Relaxed structures from a DFT study of the aqueous equilibrium [Ga(H2O)6]³⁺ + C5H5N ⇌ [Ga(C5H5N)(H2O)5]³⁺ + H2O; ligand, in any protonation state: pyridine

They can include metastable forms and fragments. Learned potentials proposed many of the starting structures.

A dissolved species (5 C, 1 Ga, 15 H, 1 N and 5 O atoms, charge +3, singlet), relaxed in B3LYP-D4 in a continuum of water:
27
pbc="F F F"
Ga 0.537 0.574 -0.758
C -1.784 -0.347 0.8
C -2.496 -1.107 1.719
C -1.834 -2.119 2.418
C -0.477 -2.337 2.171
C 0.174 -1.544 1.235
N -0.472 -0.566 0.563
H -2.26 0.455 0.235
H -3.555 -0.901 1.878
H -2.369 -2.73 3.148
H 0.082 -3.115 2.694
H 1.231 -1.683 1.011
O 1.574 1.711 -2.084
O 1.668 -0.972 -1.372
O -0.504 2.233 -0.286
O -0.716 0.195 -2.287
O 1.943 0.995 0.635
H 1.562 -1.245 -2.301
H 1.642 1.203 1.538
H 1.633 2.665 -1.898
H -0.645 0.795 -3.051
H -0.917 2.717 -1.023
H 2.592 1.68 0.393
H 2.47 1.412 -2.319
H -0.041 2.891 0.262
H 2.625 -0.923 -1.197
H -1.666 0.061 -2.122

A dissolved species (5 C, 1 Ga, 15 H, 1 N and 5 O atoms, charge +3, singlet), relaxed in B3LYP-D4 in a continuum of water:
27
pbc="F F F"
Ga 0.056 -0.716 -0.827
C 0.372 1.817 0.64
C 0.298 2.705 1.705
C -0.233 2.263 2.92
C -0.669 0.94 3.026
C -0.561 0.103 1.923
N -0.048 0.538 0.75
H 0.778 2.122 -0.325
H 0.652 3.728 1.575
H -0.305 2.941 3.773
H -1.091 0.551 3.953
H -0.888 -0.935 1.966
O -0.439 0.733 -2.141
O -1.882 -1.223 -0.626
O 2.022 -0.399 -1.144
O 0.545 -2.284 0.336
O 0.096 -2.012 -2.388
H -2.524 -0.516 -0.433
H 2.47 0.394 -0.8
H -1.284 0.62 -2.612
H 0.734 -2.747 -2.342
H -0.037 -3.064 0.301
H 0.229 0.971 -2.809
H 0.165 -1.631 -3.281
H 2.344 -0.534 -2.053
H 1.46 -2.607 0.257
H -2.26 -1.759 -1.346

A dissolved species (5 C, 1 Ga, 15 H, 1 N and 5 O atoms, charge +3, singlet), relaxed in B3LYP-D4 in a continuum of water:
27
pbc="F F F"
Ga 0.068 -0.634 -0.885
C 0.34 1.883 0.593
C 0.286 2.758 1.67
C -0.207 2.298 2.893
C -0.629 0.971 2.998
C -0.542 0.147 1.884
N -0.068 0.599 0.702
H 0.715 2.201 -0.379
H 0.628 3.786 1.541
H -0.262 2.967 3.755
H -1.022 0.568 3.933
H -0.858 -0.896 1.923
O -0.408 0.834 -2.178
O -1.875 -1.174 -0.841
O 2.01 -0.171 -1.168
O 0.594 -2.215 0.251
O 0.275 -1.834 -2.508
H -2.092 -2.04 -1.23
H 2.579 -0.044 -0.388
H -1.295 0.796 -2.577
H -0.289 -1.645 -3.278
H -0.003 -2.985 0.244
H 0.222 1.019 -2.898
H 0.241 -2.795 -2.359
H 2.498 -0.75 -1.781
H 1.496 -2.555 0.11
H -2.404 -1.09 -0.028

A dissolved species with 12 outer waters (5 C, 1 Ga, 39 H, 1 N and 17 O atoms, charge +3, singlet), relaxed in B3LYP-D4 in a continuum of water:
63
pbc="F F F"
Ga -0.207 -0.109 0.448
C -0.139 2.52 1.846
C -0.393 3.473 2.826
C -1.158 3.11 3.937
C -1.641 1.803 4.028
C -1.344 0.905 3.009
N -0.607 1.261 1.94
H 0.451 2.758 0.962
H 0.005 4.482 2.713
H -1.375 3.838 4.723
H -2.242 1.474 4.877
H -1.699 -0.125 3.039
O -0.507 1.284 -0.978
O -2.155 -0.557 0.449
O 1.693 0.456 0.511
O 0.099 -1.559 1.781
O 0.111 -1.478 -1.011
H -2.792 0.205 0.322
H 2.236 0.314 1.331
H -1.306 1.096 -1.546
H 0.981 -1.97 -0.971
H -0.545 -2.329 1.751
H 0.248 1.373 -1.617
H -0.02 -1.191 -1.956
H 2.299 0.229 -0.256
H 1.018 -1.945 1.815
H -2.429 -1.325 -0.111
O -0.38 -0.723 -3.542
H -0.508 -1.392 -4.23
H -1.249 -0.273 -3.406
O -2.512 0.681 -2.65
H -3.224 0.156 -2.252
H -2.952 1.453 -3.091
O -3.71 2.826 -3.793
H -3.752 2.793 -4.762
H -3.248 3.656 -3.596
O 3.562 -0.027 2.357
H 4.296 0.245 1.745
H 3.713 0.42 3.203
O 5.256 0.661 0.368
H 4.663 0.402 -0.374
H 6.06 0.133 0.248
O -2.407 -2.868 -0.886
H -3.01 -3.19 -1.574
H -1.539 -2.737 -1.31
O 2.476 -2.683 -0.867
H 2.592 -3.577 -1.22
H 2.631 -2.74 0.109
O -1.644 -3.552 1.69
H -2 -3.495 0.776
H -1.233 -4.428 1.752
O 1.415 1.201 -2.91
H 0.863 0.538 -3.388
H 1.563 1.931 -3.531
O 2.604 -2.497 1.845
H 2.833 -3.206 2.465
H 3.082 -1.685 2.149
O -3.714 1.562 0.233
H -4.659 1.413 0.397
H -3.672 1.914 -0.671
O 3.328 -0.126 -1.48
H 3.129 -1.088 -1.502
H 2.763 0.308 -2.162
